Relaxed structures: amorphous Al0.6La0.4O0.91N0.39 on 4H-SiC

The learned potential PET-MAD made the insulator by melting and quenching. DFT then relaxed each cell, the stacks only partly.

A periodic stack with two interfaces, and hydrogen caps where the channel is cut (Al27C120H24La18N21O48Si120), relaxed in r2SCAN:
378
Lattice="9.2284 5.328 0 -9.2284 5.328 0 0 0 46.042" pbc="T T T"
Si -3.042 5.374 0.016
Si -1.57 8.042 0.008
Si 1.545 7.999 0.017
Si -4.588 2.692 0.064
Si 0.024 5.344 0.051
Si 6.173 5.338 0.119
Si 3.103 5.355 0.086
C -3.044 1.811 0.612
C -0.005 1.797 0.596
C 3.053 1.79 0.56
C -7.669 4.451 0.559
C -4.582 4.463 0.636
C -1.515 4.46 0.63
C 1.565 4.475 0.646
C 7.724 4.471 0.631
C -3.095 7.143 0.626
C -0.008 7.13 0.606
C 4.615 4.45 0.675
C 3.088 7.128 0.656
Si -3.062 1.787 2.517
Si -0.004 1.774 2.485
Si 3.069 1.775 2.485
Si -7.689 4.444 2.479
Si -4.611 4.445 2.518
Si -1.533 4.438 2.514
Si 1.544 4.442 2.53
Si 4.612 4.435 2.542
Si -3.083 7.113 2.511
Si -0.004 7.11 2.513
Si 3.077 7.109 2.539
Si -1.524 9.774 2.51
C -1.538 0.888 3.142
C 1.538 0.888 3.142
C -6.152 3.552 3.142
C -3.076 3.552 3.142
C 0 3.552 3.142
C 3.076 3.552 3.142
C 6.152 3.552 3.142
C -4.614 6.216 3.142
C -1.538 6.216 3.142
C 1.538 6.216 3.142
C 4.614 6.216 3.142
C 0 8.88 3.142
Si -1.538 0.888 5.036
Si 1.538 0.888 5.036
Si -6.152 3.552 5.036
Si -3.076 3.552 5.036
Si 0 3.552 5.036
Si 3.076 3.552 5.036
Si 6.152 3.552 5.036
Si -4.614 6.216 5.036
Si -1.538 6.216 5.036
Si 1.538 6.216 5.036
Si 4.614 6.216 5.036
Si 0 8.88 5.036
C -3.076 1.776 5.666
C 0 1.776 5.666
C 3.076 1.776 5.666
C -7.69 4.44 5.666
C -4.614 4.44 5.666
C -1.538 4.44 5.666
C 1.538 4.44 5.666
C 4.614 4.44 5.666
C 7.69 4.44 5.666
C -3.076 7.104 5.666
C 0 7.104 5.666
C 3.076 7.104 5.666
Si -3.076 1.776 7.554
Si 0 1.776 7.554
Si 3.076 1.776 7.554
Si -7.69 4.44 7.554
Si -4.614 4.44 7.554
Si -1.538 4.44 7.554
Si 1.538 4.44 7.554
Si 4.614 4.44 7.554
Si 7.69 4.44 7.554
Si -3.076 7.104 7.554
Si 0 7.104 7.554
Si 3.076 7.104 7.554
C 0 0 8.178
C -4.614 2.664 8.178
C -1.538 2.664 8.178
C 1.538 2.664 8.178
C 4.614 2.664 8.178
C -6.152 5.328 8.178
C -3.076 5.328 8.178
C 0 5.328 8.178
C 3.076 5.328 8.178
C 6.152 5.328 8.178
C -1.538 7.992 8.178
C 1.538 7.992 8.178
Si 0 0 10.071
Si -4.614 2.664 10.071
Si -1.538 2.664 10.071
Si 1.538 2.664 10.071
Si 4.614 2.664 10.071
Si -6.152 5.328 10.071
Si -3.076 5.328 10.071
Si 0 5.328 10.071
Si 3.076 5.328 10.071
Si 6.152 5.328 10.071
Si -1.538 7.992 10.071
Si 1.538 7.992 10.071
C -3.076 1.776 10.702
C 0 1.776 10.702
C 3.076 1.776 10.702
C -7.69 4.44 10.702
C -4.614 4.44 10.702
C -1.538 4.44 10.702
C 1.538 4.44 10.702
C 4.614 4.44 10.702
C 7.69 4.44 10.702
C -3.076 7.104 10.702
C 0 7.104 10.702
C 3.076 7.104 10.702
H -3.076 1.776 11.772
H 0 1.776 11.772
H 3.076 1.776 11.772
H -7.69 4.44 11.772
H -4.614 4.44 11.772
H -1.538 4.44 11.772
H 1.538 4.44 11.772
H 4.614 4.44 11.772
H 7.69 4.44 11.772
H -3.076 7.104 11.772
H 0 7.104 11.772
H 3.076 7.104 11.772
H -3.076 1.776 15.632
H 0 1.776 15.632
H 3.076 1.776 15.632
H -7.69 4.44 15.632
H -4.614 4.44 15.632
H -1.538 4.44 15.632
H 1.538 4.44 15.632
H 4.614 4.44 15.632
H 7.69 4.44 15.632
H -3.076 7.104 15.632
H 0 7.104 15.632
H 3.076 7.104 15.632
C -3.076 1.776 16.702
C 0 1.776 16.702
C 3.076 1.776 16.702
C -7.69 4.44 16.702
C -4.614 4.44 16.702
C -1.538 4.44 16.702
C 1.538 4.44 16.702
C 4.614 4.44 16.702
C 7.69 4.44 16.702
C -3.076 7.104 16.702
C 0 7.104 16.702
C 3.076 7.104 16.702
Si 0 0 17.333
Si -4.614 2.664 17.333
Si -1.538 2.664 17.333
Si 1.538 2.664 17.333
Si 4.614 2.664 17.333
Si -6.152 5.328 17.333
Si -3.076 5.328 17.333
Si 0 5.328 17.333
Si 3.076 5.328 17.333
Si 6.152 5.328 17.333
Si -1.538 7.992 17.333
Si 1.538 7.992 17.333
C 0 0 19.227
C -4.614 2.664 19.227
C -1.538 2.664 19.227
C 1.538 2.664 19.227
C 4.614 2.664 19.227
C -6.152 5.328 19.227
C -3.076 5.328 19.227
C 0 5.328 19.227
C 3.076 5.328 19.227
C 6.152 5.328 19.227
C -1.538 7.992 19.227
C 1.538 7.992 19.227
Si -3.076 1.776 19.85
Si 0 1.776 19.85
Si 3.076 1.776 19.85
Si -7.69 4.44 19.85
Si -4.614 4.44 19.85
Si -1.538 4.44 19.85
Si 1.538 4.44 19.85
Si 4.614 4.44 19.85
Si 7.69 4.44 19.85
Si -3.076 7.104 19.85
Si 0 7.104 19.85
Si 3.076 7.104 19.85
C -3.076 1.776 21.738
C 0 1.776 21.738
C 3.076 1.776 21.738
C -7.69 4.44 21.738
C -4.614 4.44 21.738
C -1.538 4.44 21.738
C 1.538 4.44 21.738
C 4.614 4.44 21.738
C 7.69 4.44 21.738
C -3.076 7.104 21.738
C 0 7.104 21.738
C 3.076 7.104 21.738
Si -1.538 0.888 22.369
Si 1.538 0.888 22.369
Si -6.152 3.552 22.369
Si -3.076 3.552 22.369
Si 0 3.552 22.369
Si 3.076 3.552 22.369
Si 6.152 3.552 22.369
Si -4.614 6.216 22.369
Si -1.538 6.216 22.369
Si 1.538 6.216 22.369
Si 4.614 6.216 22.369
Si 0 8.88 22.369
C -1.538 0.888 24.262
C 1.538 0.888 24.262
C -6.152 3.552 24.262
C -3.076 3.552 24.262
C 0 3.552 24.262
C 3.076 3.552 24.262
C 6.152 3.552 24.262
C -4.614 6.216 24.262
C -1.538 6.216 24.262
C 1.538 6.216 24.262
C 4.614 6.216 24.262
C 0 8.88 24.262
Si 0.004 1.775 24.889
Si -4.619 4.442 24.924
Si -1.547 4.439 24.902
Si 1.533 4.437 24.883
Si 4.619 4.434 24.871
Si -6.149 7.094 24.912
Si -3.08 7.096 24.916
Si 0.002 7.098 24.894
Si 3.067 7.104 24.872
Si 6.151 7.103 24.879
Si -1.54 9.752 24.878
Si 1.542 9.758 24.895
C 3.053 7.08 26.745
C -0.002 1.757 26.802
C -4.642 4.418 26.826
C -1.56 4.416 26.797
C 1.526 4.421 26.778
C 4.622 4.42 26.753
C -6.152 7.082 26.804
C -3.088 7.074 26.819
C 0.007 7.061 26.78
C 6.142 7.083 26.764
C -1.547 9.717 26.755
C 1.528 9.733 26.78
Si 3.086 5.312 27.295
Si 6.158 5.31 27.342
Si -0.012 10.621 27.298
Si -1.559 2.629 27.385
Si 1.544 2.642 27.426
Si -0.019 5.298 27.384
Si 4.584 7.949 27.38
Si -4.609 7.972 27.417
Si 1.53 7.95 27.447
Si -6.187 5.309 27.523
Si -3.125 5.309 27.52
Si -1.526 7.9 27.462
O -1.58 2.686 29.04
O 3.153 5.252 28.978
O 6.346 5.27 28.995
O 4.459 7.73 28.994
O -0.077 10.496 28.987
O 1.645 2.791 29.054
O 4.536 2.803 29.072
O -0.169 5.302 29.084
N -6.358 5.246 29.22
N -3.089 5.247 29.234
N -1.389 7.89 29.172
N 1.551 7.896 29.22
Al -1.52 9.614 29.582
Al 3.065 3.583 29.678
Al -1.592 4.337 29.699
Al 1.371 9.731 29.789
Al 3.023 6.777 30.001
Al 0.121 6.866 30.151
La -4.772 4.319 30.622
La 6.386 6.749 30.972
N 1.711 6.134 31.209
La -3.144 7.511 31.192
O 7.296 4.427 31.282
O 4.226 7.126 31.312
O 3.081 3.502 31.393
O -1.773 3.944 31.412
N 0.942 9.955 31.559
N -0.863 6.904 31.805
La 1.86 1.49 32.148
O -5.005 6.153 32.092
Al 2.159 4.734 32.304
Al -0.768 5.163 32.373
Al -0.655 10.125 32.547
La 1.707 7.916 32.768
N 0.599 3.998 33.072
N -1.53 0.947 33.188
O -5.312 3.369 33.437
O -2.032 5.304 33.743
O -3.447 8.225 33.748
O 3.286 4.853 33.767
La -1.574 3.024 34.063
O -7.15 5.895 34.219
O -0.067 9.355 34.151
La -4.742 5.37 34.305
Al 4.493 3.766 34.543
La -1.335 7.301 34.647
O 1.004 6.623 34.75
La 3.843 7.277 35.295
La 1.387 4.359 35.367
Al -7.869 4.742 35.356
O -3.41 3.339 35.575
La 7.507 5.474 35.743
O 5.144 5.015 35.787
N 3.469 2.897 35.915
O -0.273 2.735 36.067
N -6.463 3.805 36.068
O -1.756 8.541 36.73
O 0.286 10.451 36.697
N -3.634 6.131 36.757
Al 4.116 4.248 37.027
Al -3.303 4.34 37.017
Al -5.332 6.877 37.192
O 2.872 5.481 37.299
Al -0.895 2.703 37.69
Al -2.799 7.508 37.663
Al -6.163 3.963 37.866
O -1.759 4.241 37.858
N -2.082 1.305 38.077
O -4.413 3.33 38.088
O 4.883 3.092 38.163
N -6.137 5.732 38.375
La -0.201 9.273 38.697
Al 2.527 6.125 38.944
Al 5.604 7.267 38.889
N 2.106 8.019 39.068
O -1.934 7.413 39.226
O -0.057 2.609 39.304
O 4.294 6.12 39.446
O 1.562 4.941 39.824
Al -1.356 1.367 39.865
La -1.997 5.105 40.071
Al -5.782 6.034 40.119
Al 1.254 3.292 40.379
O 2.764 2.325 40.597
La 5.274 3.089 40.573
N 8.424 5.134 40.623
N -2.943 2.17 40.671
Al 2.625 8.487 40.738
N -4.036 6.046 40.877
O -6.52 4.81 41.218
Al 4.744 6.434 41.194
N 3.334 7.392 41.944
O 0.446 2.943 41.95
N 5.134 4.879 42.05
O -1.123 5.05 42.21
La 7.495 5.955 42.801
La 1.769 1.083 42.936
La -4.117 4.513 42.858
La -0.327 7.091 43.031
Al -0.197 3.81 43.391
Al 4.677 4.491 43.737
Al 3.163 7.154 43.718
N 0.066 0.099 44.182
O -1.473 2.829 44.289
O -5.949 5.301 44.345
O 1.302 2.92 44.394
O 4.491 2.882 44.375
O 0.098 5.287 44.436
O -2.985 5.423 44.449
O 3.277 5.473 44.412
O 1.64 7.765 44.389
O 4.541 7.973 44.449
O -1.591 8.065 44.412
O 6.046 5.274 44.537
Si 0.025 0.032 45.881
Si -1.51 2.708 45.975
Si 1.498 2.72 46.014
Si 4.591 2.685 46.012
Si -6.106 5.326 45.987

A periodic stack with two interfaces, and hydrogen caps where the channel is cut (Al27C120H24La18N21O48Si120), relaxed in r2SCAN:
378
Lattice="9.2284 5.328 0 -9.2284 5.328 0 0 0 46.1856" pbc="T T T"
Si -1.572 2.611 0.003
Si 1.502 2.655 0.03
Si -6.162 5.269 0.004
Si -3.068 5.275 0.038
Si -1.535 7.974 0.008
Si 4.605 2.675 0.357
C -0.012 1.731 0.615
C 1.525 4.427 0.616
C 4.594 4.446 0.626
C -6.166 7.078 0.6
C -3.082 7.084 0.621
C -0.017 7.069 0.628
C 3.062 7.08 0.609
C 6.126 7.069 0.629
C -1.547 9.747 0.598
C 1.522 9.734 0.594
C -4.622 4.412 0.653
C -1.543 4.408 0.652
Si -0.01 1.764 2.496
Si -4.615 4.422 2.518
Si -1.536 4.43 2.514
Si 1.53 4.446 2.495
Si 7.696 4.445 2.483
Si 4.61 4.452 2.537
Si 0.005 7.098 2.505
Si 3.072 7.101 2.492
Si 6.149 7.099 2.498
Si 1.534 9.756 2.488
Si -6.159 7.098 2.554
Si -3.071 7.101 2.558
C -1.538 0.888 3.142
C 1.538 0.888 3.142
C -6.152 3.552 3.142
C -3.076 3.552 3.142
C 0 3.552 3.142
C 3.076 3.552 3.142
C 6.152 3.552 3.142
C -4.614 6.216 3.142
C -1.538 6.216 3.142
C 1.538 6.216 3.142
C 4.614 6.216 3.142
C 0 8.88 3.142
Si -1.538 0.888 5.036
Si 1.538 0.888 5.036
Si -6.152 3.552 5.036
Si -3.076 3.552 5.036
Si 0 3.552 5.036
Si 3.076 3.552 5.036
Si 6.152 3.552 5.036
Si -4.614 6.216 5.036
Si -1.538 6.216 5.036
Si 1.538 6.216 5.036
Si 4.614 6.216 5.036
Si 0 8.88 5.036
C -3.076 1.776 5.666
C 0 1.776 5.666
C 3.076 1.776 5.666
C -7.69 4.44 5.666
C -4.614 4.44 5.666
C -1.538 4.44 5.666
C 1.538 4.44 5.666
C 4.614 4.44 5.666
C 7.69 4.44 5.666
C -3.076 7.104 5.666
C 0 7.104 5.666
C 3.076 7.104 5.666
Si -3.076 1.776 7.554
Si 0 1.776 7.554
Si 3.076 1.776 7.554
Si -7.69 4.44 7.554
Si -4.614 4.44 7.554
Si -1.538 4.44 7.554
Si 1.538 4.44 7.554
Si 4.614 4.44 7.554
Si 7.69 4.44 7.554
Si -3.076 7.104 7.554
Si 0 7.104 7.554
Si 3.076 7.104 7.554
C 0 0 8.178
C -4.614 2.664 8.178
C -1.538 2.664 8.178
C 1.538 2.664 8.178
C 4.614 2.664 8.178
C -6.152 5.328 8.178
C -3.076 5.328 8.178
C 0 5.328 8.178
C 3.076 5.328 8.178
C 6.152 5.328 8.178
C -1.538 7.992 8.178
C 1.538 7.992 8.178
Si 0 0 10.071
Si -4.614 2.664 10.071
Si -1.538 2.664 10.071
Si 1.538 2.664 10.071
Si 4.614 2.664 10.071
Si -6.152 5.328 10.071
Si -3.076 5.328 10.071
Si 0 5.328 10.071
Si 3.076 5.328 10.071
Si 6.152 5.328 10.071
Si -1.538 7.992 10.071
Si 1.538 7.992 10.071
C -3.076 1.776 10.702
C 0 1.776 10.702
C 3.076 1.776 10.702
C -7.69 4.44 10.702
C -4.614 4.44 10.702
C -1.538 4.44 10.702
C 1.538 4.44 10.702
C 4.614 4.44 10.702
C 7.69 4.44 10.702
C -3.076 7.104 10.702
C 0 7.104 10.702
C 3.076 7.104 10.702
H -3.076 1.776 11.772
H 0 1.776 11.772
H 3.076 1.776 11.772
H -7.69 4.44 11.772
H -4.614 4.44 11.772
H -1.538 4.44 11.772
H 1.538 4.44 11.772
H 4.614 4.44 11.772
H 7.69 4.44 11.772
H -3.076 7.104 11.772
H 0 7.104 11.772
H 3.076 7.104 11.772
H -3.076 1.776 15.632
H 0 1.776 15.632
H 3.076 1.776 15.632
H -7.69 4.44 15.632
H -4.614 4.44 15.632
H -1.538 4.44 15.632
H 1.538 4.44 15.632
H 4.614 4.44 15.632
H 7.69 4.44 15.632
H -3.076 7.104 15.632
H 0 7.104 15.632
H 3.076 7.104 15.632
C -3.076 1.776 16.702
C 0 1.776 16.702
C 3.076 1.776 16.702
C -7.69 4.44 16.702
C -4.614 4.44 16.702
C -1.538 4.44 16.702
C 1.538 4.44 16.702
C 4.614 4.44 16.702
C 7.69 4.44 16.702
C -3.076 7.104 16.702
C 0 7.104 16.702
C 3.076 7.104 16.702
Si 0 0 17.333
Si -4.614 2.664 17.333
Si -1.538 2.664 17.333
Si 1.538 2.664 17.333
Si 4.614 2.664 17.333
Si -6.152 5.328 17.333
Si -3.076 5.328 17.333
Si 0 5.328 17.333
Si 3.076 5.328 17.333
Si 6.152 5.328 17.333
Si -1.538 7.992 17.333
Si 1.538 7.992 17.333
C 0 0 19.227
C -4.614 2.664 19.227
C -1.538 2.664 19.227
C 1.538 2.664 19.227
C 4.614 2.664 19.227
C -6.152 5.328 19.227
C -3.076 5.328 19.227
C 0 5.328 19.227
C 3.076 5.328 19.227
C 6.152 5.328 19.227
C -1.538 7.992 19.227
C 1.538 7.992 19.227
Si -3.076 1.776 19.85
Si 0 1.776 19.85
Si 3.076 1.776 19.85
Si -7.69 4.44 19.85
Si -4.614 4.44 19.85
Si -1.538 4.44 19.85
Si 1.538 4.44 19.85
Si 4.614 4.44 19.85
Si 7.69 4.44 19.85
Si -3.076 7.104 19.85
Si 0 7.104 19.85
Si 3.076 7.104 19.85
C -3.076 1.776 21.738
C 0 1.776 21.738
C 3.076 1.776 21.738
C -7.69 4.44 21.738
C -4.614 4.44 21.738
C -1.538 4.44 21.738
C 1.538 4.44 21.738
C 4.614 4.44 21.738
C 7.69 4.44 21.738
C -3.076 7.104 21.738
C 0 7.104 21.738
C 3.076 7.104 21.738
Si -1.538 0.888 22.369
Si 1.538 0.888 22.369
Si -6.152 3.552 22.369
Si -3.076 3.552 22.369
Si 0 3.552 22.369
Si 3.076 3.552 22.369
Si 6.152 3.552 22.369
Si -4.614 6.216 22.369
Si -1.538 6.216 22.369
Si 1.538 6.216 22.369
Si 4.614 6.216 22.369
Si 0 8.88 22.369
C -1.538 0.888 24.262
C 1.538 0.888 24.262
C -6.152 3.552 24.262
C -3.076 3.552 24.262
C 0 3.552 24.262
C 3.076 3.552 24.262
C 6.152 3.552 24.262
C -4.614 6.216 24.262
C -1.538 6.216 24.262
C 1.538 6.216 24.262
C 4.614 6.216 24.262
C 0 8.88 24.262
Si 0.002 1.774 24.883
Si -7.689 4.447 24.912
Si -4.617 4.44 24.93
Si 1.541 4.445 24.881
Si 4.621 4.447 24.878
Si 7.694 4.45 24.885
Si -1.536 4.452 24.897
Si -6.159 7.099 24.89
Si -3.078 7.1 24.871
Si 0.002 7.099 24.875
Si 3.086 7.112 24.893
Si 6.149 7.103 24.902
C 4.634 4.46 26.735
C -3.082 7.111 26.728
C -3.07 1.793 26.8
C 0.01 1.796 26.776
C 3.054 1.779 26.795
C -7.684 4.468 26.823
C -1.523 4.479 26.808
C 1.555 4.465 26.778
C 7.716 4.473 26.756
C 0.017 7.105 26.754
C 3.101 7.135 26.777
C -4.612 4.456 26.855
Si 4.601 2.674 27.292
Si -1.538 8.016 27.327
Si 0.001 0.02 27.447
Si -1.539 2.696 27.353
Si 1.54 2.701 27.353
Si 0.033 5.348 27.402
Si 6.188 5.331 27.439
Si 3.117 5.356 27.405
Si 1.556 8.008 27.356
Si -4.596 2.676 27.469
Si -6.152 5.346 27.526
Si -3.074 5.369 27.462
O -4.586 7.976 28.933
O -1.429 2.716 28.996
N -1.557 8.016 29.012
O 1.417 7.961 28.996
O -0.002 0.242 29.113
O 1.383 2.849 29.073
O -3.042 5.349 29.093
N 3.148 5.358 29.096
O 4.669 7.838 29.147
N 6.147 5.213 29.16
O -6.182 5.39 29.158
O 0.228 5.459 29.152
Al -0.089 7.251 29.645
Al -3.133 8.727 29.551
Al -0.046 1.896 29.744
Al 4.662 6.101 29.814
Al 1.813 4.496 29.874
La -2.595 3.96 30.764
La 2.628 8.952 30.885
La -5.072 6.819 30.986
O 0.04 7.953 31.248
O -3.199 8.498 31.272
La 7.828 4.624 31.377
N -0.361 2.124 31.499
O 4.691 6.175 31.546
N 2.077 4.255 31.683
O -4.523 4.69 31.653
Al 0.315 3.72 32.306
O -7.656 5.187 32.433
N -0.644 5.292 32.453
Al 3.244 5.765 32.454
Al 0.531 6.837 32.522
N 2.297 7.289 32.658
Al 0.414 1.118 32.961
O -5.483 7.421 33.154
Al 2.628 3.378 33.334
O 8.31 5.371 33.586
N 0.925 2.727 33.798
O 3.37 4.843 34.009
Al -1.118 5.937 34.144
O 0.005 7.364 34.151
La 2.068 8.814 34.561
O -2.441 6.944 34.673
La -4.571 6.205 34.939
O -4.792 3.847 35.096
O -0.898 4.586 35.277
Al 0.333 3.266 35.427
La -1.539 9.057 35.438
La -2.885 2.437 35.515
O 5.891 5.599 36.248
O 1.759 3.644 36.334
O 0.492 9.145 36.348
O -0.649 2.218 36.437
La 3.372 5.316 36.44
O -6.421 6.167 36.356
O 2.564 7.507 36.664
Al 2.47 2.281 37.316
N -3.552 6.018 37.303
O -3.259 3.074 37.544
La -5.248 4.324 37.617
La -1.444 5.289 37.587
Al 1.167 8.081 37.641
N 4.007 3.171 37.813
O -2.413 8.897 37.784
Al 6.352 5.293 37.973
Al -0.444 1.946 38.192
O -0.136 7.054 38.19
Al -3.633 7.612 38.177
O 1.268 2.062 38.579
N 7.7 6.033 38.902
O 2.337 5.227 39.032
O 4.916 5.662 38.964
O -0.922 3.505 39.116
Al 3.846 4.285 39.232
N 1.751 8.938 39.2
O -4.912 3.629 39.892
O -3.349 7.381 39.948
La -0.618 9.227 39.856
La -2.948 2.541 40.057
La 1.051 3.739 40.373
Al -6.398 4.46 40.439
La 2.877 6.885 40.574
O -6.076 6.145 40.7
O 3.548 3.526 40.775
Al -4.791 7.337 40.937
O 0.083 0.122 41.421
O 1.256 5.865 41.928
O 4.929 6.512 41.98
O -2.621 3.934 42.1
O -0.722 8.281 42.134
O 2.641 9.08 42.067
O 0.165 2.827 42.276
La -1.714 6.273 42.61
O -4.26 7.011 42.592
La 1.651 0.975 42.722
La 7.492 6.061 42.824
Al 1.5 6.032 43.681
Al 4.579 6.131 43.693
Al -0.108 8.752 43.723
Al -3.043 3.552 43.757
Al 2.993 8.818 43.755
Al -0.03 3.455 43.878
Al -4.572 5.98 43.88
N -0.015 10.492 44.331
N -0.01 5.227 44.392
N 6.03 5.312 44.423
N 3.052 5.392 44.384
N 1.474 7.886 44.372
N 4.584 8.005 44.376
N -1.587 2.669 44.478
N -6.098 5.254 44.456
N -3.082 5.279 44.51
O 1.415 2.643 44.585
O -1.454 7.886 44.567
Si -0.037 5.297 46.132
Si 3.047 5.307 46.085
Si 6.154 5.298 46.087
Si -0.014 10.619 46.051
Si 1.514 7.939 46.153
Si 4.603 7.961 46.161
